Relaxed structures from a DFT study of an O vacancy holding one H in amorphous In-W oxide (In:W = 14:1)

They can include metastable forms and reference structures, such as a clean host or a free molecule. Learned potentials proposed many of the starting structures, and made any amorphous part.

A periodic cell (HIn56O95W4, charge +1), relaxed in HSE06:
156
Lattice="12.7153 0 0 0 12.7153 0 0 0 12.7153" pbc="T T T"
O 7.154 11.375 0.012
O 5.409 0.988 0.137
In 3.03 1.602 0.112
O 11.234 4.177 0.091
In 0.609 4.494 0.148
O 2.917 12.25 0.095
In 7.652 4.543 0.242
O 12.712 0.129 0.308
In 6.316 7.925 0.312
In 4.894 11.622 0.395
O 4.694 9.455 0.463
In 8.954 10.419 0.541
O 1.145 2.516 0.644
O 9.625 6.362 0.788
O 4.756 6.651 0.843
O 2.326 5.341 0.994
O 8.054 8.664 1.14
In 11.928 11.198 1.095
In 3.306 8.213 1.481
O 1.102 7.988 1.642
O 6.007 4.088 1.703
O 7.663 0.943 1.909
In 5.657 2.039 1.894
O 10.411 8.957 1.872
O 10.024 11.617 1.905
O 11.045 2.086 1.983
O 8.602 4.137 2.05
In 4.185 5.043 2.126
In 10.697 4.193 2.216
W 9.388 7.475 2.184
O 3.42 1.749 2.343
O 0.073 4.44 2.44
O 5.136 11.82 2.432
In 1.383 2.724 2.719
In 9.675 0.89 2.829
O 7.722 6.857 2.813
In 1.358 6 2.866
O 10.616 6.302 3.048
O 0.039 11.028 2.963
O 3.272 6.84 3.07
O 2.769 9.568 3.081
In 6.963 12.182 3.337
O 2.686 4.222 3.423
In 0.814 9.116 3.408
In 7.232 4.886 3.452
O 5.518 8.998 3.63
In 10.264 10.443 3.799
O 8.172 10.588 3.765
O 5.642 2.222 3.979
O 5.232 5.226 4.046
In 4.222 10.647 3.991
O 9.433 8.286 4.101
O 10.078 3.571 4.243
In 3.837 1.034 4.314
O 0.572 7.152 4.417
In 4.75 7.271 4.436
In 7.411 8.716 4.43
O 8.344 0.697 4.527
O 0.846 1.762 4.471
In 0.341 12.471 4.489
O 10.847 12.494 4.489
O 11.797 9.311 4.724
O 2.592 12.076 4.74
O 5.437 12.301 4.846
In 11.127 7.192 4.91
In 3.674 4.356 5.265
In 7.168 2.231 5.364
O 7.727 4.288 5.467
O 6.572 7.159 5.527
O 3.281 2.326 5.906
W 9.979 3.813 5.983
O 1.763 4.771 6.036
O 10.021 5.694 5.97
O 3.486 7.017 6.033
In 9.677 0.166 6.288
O 11.597 3.162 6.333
O 6.968 9.906 6.316
O 4.276 10.18 6.267
In 1.047 2.881 6.429
In 1.388 6.852 6.426
O 0.372 11.584 6.401
O 9.039 2.301 6.542
O 10.025 10.696 6.601
In 12.166 9.588 6.761
In 2.518 11.274 6.772
In 5.862 11.86 6.769
O 4.975 4.389 6.938
In 6.707 5.666 6.924
O 11.954 7.36 6.895
O 6.28 1.407 7.006
O 9.021 8.293 6.965
O 1.565 9.102 7.015
W 8.478 9.936 7.299
In 4.165 8.421 7.389
O 7.917 12.048 7.383
O 4.084 12.603 7.617
In 4.459 2.176 7.685
O 10.787 0.531 8.049
O 0.779 1.571 8.014
O 9.973 4.331 8.041
In 10.105 6.544 8.041
O 5.383 6.91 8.215
O 2.152 6.536 8.406
In 12.67 12.36 8.409
O 0.259 4.075 8.525
In 3.826 5.333 8.485
In 11.309 2.664 8.732
O 7.958 6.007 8.665
O 12.081 10.115 8.742
In 7.356 1.342 8.843
O 1.931 11.53 8.838
O 3.295 3.344 8.943
O 8.07 9.84 9.014
O 6.718 3.4 9.067
H 10.319 7.978 9.117
O 3.54 9.139 9.151
In 1.449 9.386 9.209
O 9.311 2.082 9.535
O 5.201 1.34 9.615
In 8.564 4.06 9.624
In 0.555 5.889 9.562
In 3.738 12.517 9.727
In 1.43 2.768 9.807
O 11.197 5.666 10.045
In 6.486 6.778 10.041
O 0.261 7.932 10.195
O 7.799 12.669 10.33
In 10.011 0.084 10.362
O 4.824 5.355 10.373
O 12.024 12.177 10.389
In 11.064 9.406 10.476
O 2.312 1.046 10.726
O 12.198 2.379 10.656
In 5.34 3.14 10.742
In 7.107 10.683 10.706
O 4.963 11.216 10.821
O 1.611 4.752 10.992
O 6.178 8.68 10.955
In 3.966 9.3 11.144
O 1.881 10.068 11.249
O 9.473 10.615 11.228
O 9.18 4.859 11.414
O 10.113 7.667 11.414
In 1.173 12.038 11.521
W 10.641 6.016 11.737
O 7.169 2.877 11.824
In 3.443 5.591 11.929
O 7.014 6.25 11.987
O 2.822 7.652 11.985
O 9.736 0.844 12.277
O 3.958 3.427 12.262
In 0.794 8.282 12.251
O 12.049 9.781 12.342
In 7.616 0.866 12.406
O 12.319 6.42 12.44
In 11.57 1.876 12.621

A periodic cell (HIn56O95W4, charge +1), relaxed in r2SCAN:
156
Lattice="12.7153 0 0 0 12.7153 0 0 0 12.7153" pbc="T T T"
O 11.268 4.01 0.043
In 0.619 4.422 0.148
In 7.628 4.503 0.14
O 5.294 0.998 0.207
In 3.083 1.632 0.233
O 6.974 11.485 0.188
In 6.352 7.853 0.328
O 2.806 12.257 0.443
O 4.783 9.419 0.548
O 9.676 6.507 0.601
In 4.796 11.602 0.58
O 1.083 2.381 0.686
O 4.825 6.55 0.825
O 2.311 5.302 0.97
In 8.658 10.558 0.983
In 11.837 11.031 0.99
O 8.027 8.623 1.22
In 3.346 8.156 1.448
O 1.101 7.95 1.618
O 6.085 4.065 1.716
O 7.66 0.962 1.94
In 5.678 2.053 1.94
O 8.676 4.171 1.901
O 10.465 9.022 1.89
O 10.1 11.713 1.951
O 11.217 2.011 2.058
In 4.209 4.986 2.114
W 9.472 7.475 2.11
In 10.732 4.121 2.201
O 3.433 1.835 2.411
O 0.076 4.403 2.431
O 5.015 12.007 2.63
In 9.662 0.96 2.775
In 1.34 2.689 2.806
In 1.382 5.989 2.79
O 0.1 11.043 2.812
O 7.891 6.804 2.881
O 10.695 6.331 2.951
O 3.334 6.807 3.032
O 2.833 9.554 3.002
In 0.881 9.131 3.346
O 2.664 4.229 3.418
In 7.335 4.829 3.418
O 8.156 10.616 3.42
In 6.947 12.317 3.518
O 5.599 8.947 3.59
In 10.329 10.448 3.841
O 5.823 1.93 4.009
O 5.296 5.156 4.028
O 9.878 3.468 4.146
O 9.527 8.41 4.147
In 4.271 10.504 4.063
In 3.939 0.801 4.217
O 0.612 7.087 4.345
In 4.806 7.215 4.444
In 7.492 8.774 4.428
O 0.791 1.688 4.543
In 0.418 12.353 4.485
O 10.976 12.425 4.516
O 8.482 0.725 4.587
O 12 9.358 4.714
In 11.217 7.246 4.844
O 2.576 11.927 4.755
O 5.493 12.08 5.037
In 3.762 4.147 5.203
In 7.213 2.208 5.535
O 7.675 4.296 5.46
O 6.626 7.241 5.539
O 9.786 5.895 5.712
O 3.478 2.116 5.774
W 9.989 4.078 5.853
O 3.414 6.935 5.92
O 11.736 3.856 5.963
In 10.12 0.685 6.136
O 1.917 4.469 6.136
In 1.376 6.468 6.283
O 4.267 9.981 6.276
O 7.419 10.062 6.336
O 10.171 10.202 6.424
In 0.877 2.697 6.505
O 9.126 2.494 6.551
O 0.359 11.599 6.556
O 12.143 7.249 6.792
In 12.312 9.485 6.821
In 2.464 11.198 6.795
O 5.042 4.282 6.871
In 6.68 5.685 6.867
In 5.662 11.475 6.951
O 6.339 1.119 7.092
O 1.709 9.228 7.171
O 11.639 1.419 7.376
In 3.781 8.268 7.478
W 8.766 10.551 7.455
O 8.888 12.362 7.577
In 4.32 1.911 7.658
O 3.922 12.394 7.737
O 9.986 4.483 7.925
O 1.594 1.389 8.012
In 10.145 6.79 8.077
O 5.277 6.9 8.158
O 2.257 6.467 8.278
O 0.418 3.893 8.441
In 3.9 5.206 8.393
In 0.032 12.663 8.474
O 7.873 6.103 8.62
O 6.819 11.043 8.661
O 12.094 9.606 8.845
In 7.302 1.496 8.926
In 11.26 3.016 8.859
O 9.025 9.589 8.92
O 6.668 3.486 9.013
O 3.501 3.264 9.074
H 7.074 11.899 9.067
O 3.529 9.324 9.213
O 9.322 2.195 9.442
In 1.399 9.38 9.413
O 1.649 11.606 9.421
In 8.505 4.237 9.484
In 0.691 5.762 9.489
O 5.207 1.258 9.609
O 11.119 11.859 9.571
In 1.566 2.637 9.814
In 3.746 12.447 9.841
In 6.402 6.801 9.986
O 11.425 5.191 10.114
O 4.813 5.357 10.349
O 0.595 7.643 10.261
O 7.754 0.03 10.396
In 10.749 9.777 10.43
In 9.907 0.409 10.502
O 12.205 1.963 10.462
In 5.209 3.148 10.67
O 2.467 1.067 10.933
O 10.282 7.507 10.864
In 7.078 10.629 10.909
O 1.633 4.563 10.978
O 6.173 8.677 10.958
O 4.887 11.226 11.065
In 3.998 9.246 11.214
O 9.198 4.806 11.351
O 1.931 9.925 11.529
W 10.683 5.953 11.611
O 9.117 10.476 11.585
In 1.403 11.935 11.645
O 7.074 2.848 11.728
In 3.462 5.558 11.923
O 7.071 6.254 11.907
O 2.894 7.585 12.039
O 11.96 9.685 12.172
In 0.749 8.184 12.259
O 9.635 1.049 12.412
O 4.005 3.477 12.366
In 7.481 0.893 12.455
O 12.268 6.346 12.502
O 12.372 12.579 12.481
In 11.649 1.837 12.663

A periodic cell (HIn56O95W4, charge +1), relaxed in HSE06:
156
Lattice="12.7153 0 0 0 12.7153 0 0 0 12.7153" pbc="T T T"
O 11.274 4.009 0.054
In 0.618 4.409 0.149
In 7.639 4.503 0.139
O 5.305 0.984 0.232
In 3.088 1.634 0.241
O 6.987 11.471 0.169
In 6.343 7.843 0.307
O 2.839 12.264 0.408
O 4.77 9.42 0.546
O 9.67 6.511 0.607
In 4.814 11.6 0.589
O 1.097 2.387 0.71
O 4.816 6.556 0.825
In 8.674 10.514 0.936
O 2.307 5.289 0.97
In 11.858 11.057 1
O 8 8.609 1.221
In 3.344 8.161 1.455
O 1.111 7.964 1.608
O 6.081 4.066 1.736
O 7.661 0.933 1.926
In 5.695 2.059 1.935
O 8.672 4.196 1.904
O 10.425 9.006 1.892
O 10.09 11.672 1.934
O 11.166 2.001 2.034
In 4.219 5.002 2.118
W 9.461 7.459 2.115
In 10.729 4.107 2.203
O 3.453 1.82 2.419
O 0.078 4.393 2.436
O 5.026 11.967 2.644
In 9.649 0.915 2.74
In 1.364 2.697 2.813
In 1.385 5.984 2.772
O 0.144 11.052 2.799
O 10.689 6.342 2.946
O 7.889 6.8 2.886
O 3.336 6.8 3.023
O 2.837 9.527 3.042
In 0.881 9.126 3.336
O 2.685 4.226 3.405
In 7.333 4.839 3.425
O 8.156 10.611 3.462
In 6.949 12.304 3.52
O 5.59 8.942 3.639
In 10.305 10.427 3.844
O 5.863 1.883 3.991
O 5.287 5.156 4.037
O 9.897 3.507 4.149
O 9.518 8.395 4.149
In 4.271 10.497 4.084
In 3.968 0.789 4.212
O 0.608 7.075 4.311
In 7.487 8.765 4.443
O 0.804 1.68 4.535
In 4.791 7.208 4.452
In 0.425 12.348 4.479
O 10.985 12.39 4.516
O 8.5 0.72 4.557
O 12.003 9.365 4.695
In 11.225 7.255 4.835
O 2.593 11.938 4.764
O 5.51 12.072 5.052
In 3.764 4.129 5.197
In 7.237 2.194 5.518
O 7.668 4.289 5.455
O 6.616 7.223 5.531
O 9.822 5.883 5.697
O 3.543 2.109 5.765
W 9.996 4.081 5.856
O 3.38 6.998 5.909
O 11.727 3.824 5.981
In 10.128 0.681 6.11
O 1.905 4.454 6.089
In 1.377 6.448 6.252
O 4.265 10.002 6.306
O 7.416 10.034 6.352
O 10.168 10.136 6.425
O 9.134 2.479 6.511
In 0.862 2.703 6.503
O 0.373 11.605 6.548
O 12.197 7.282 6.742
In 12.335 9.482 6.814
In 2.475 11.227 6.798
O 5.02 4.318 6.873
In 6.657 5.692 6.865
In 5.661 11.473 6.963
O 6.357 1.163 7.106
O 1.718 9.281 7.199
O 11.613 1.394 7.39
W 8.775 10.526 7.439
In 3.757 8.282 7.488
O 8.93 12.324 7.533
In 4.339 1.923 7.66
O 3.933 12.407 7.758
O 9.973 4.459 7.914
O 1.56 1.401 7.999
In 10.139 6.856 8.084
O 2.224 6.428 8.25
O 5.238 6.907 8.162
O 0.408 3.897 8.448
In 3.883 5.211 8.403
In 0.031 12.655 8.464
O 7.806 6.084 8.619
O 6.843 11.064 8.649
In 11.257 3.012 8.842
O 12.097 9.636 8.84
O 9.037 9.613 8.918
In 7.281 1.525 8.951
O 3.491 3.263 9.052
O 6.671 3.5 9.078
H 7.131 11.905 9.061
O 3.505 9.282 9.242
O 9.306 2.21 9.428
In 1.391 9.402 9.422
O 1.653 11.631 9.437
In 8.518 4.267 9.471
In 0.686 5.767 9.502
O 5.199 1.284 9.621
O 11.156 11.889 9.629
In 1.559 2.644 9.802
In 3.752 12.476 9.858
In 6.364 6.79 9.984
O 11.426 5.206 10.128
O 0.611 7.652 10.262
O 7.756 0.037 10.376
O 4.774 5.362 10.355
In 10.761 9.809 10.433
In 9.894 0.444 10.461
O 12.192 1.996 10.468
In 5.21 3.163 10.689
O 2.464 1.089 10.932
O 10.301 7.508 10.906
In 7.059 10.62 10.896
O 1.625 4.566 10.982
O 6.156 8.668 10.956
O 4.882 11.223 11.052
In 3.976 9.254 11.229
O 9.199 4.818 11.345
O 1.911 9.938 11.53
W 10.691 5.956 11.618
O 9.09 10.437 11.557
In 1.413 11.951 11.643
O 7.053 2.834 11.785
In 3.446 5.566 11.934
O 7.034 6.229 11.899
O 2.886 7.594 12.058
O 11.949 9.703 12.192
In 0.738 8.194 12.256
O 9.64 1.027 12.382
O 3.999 3.473 12.361
In 7.488 0.876 12.455
O 12.27 6.341 12.504
O 12.418 12.603 12.523
In 11.638 1.838 12.654
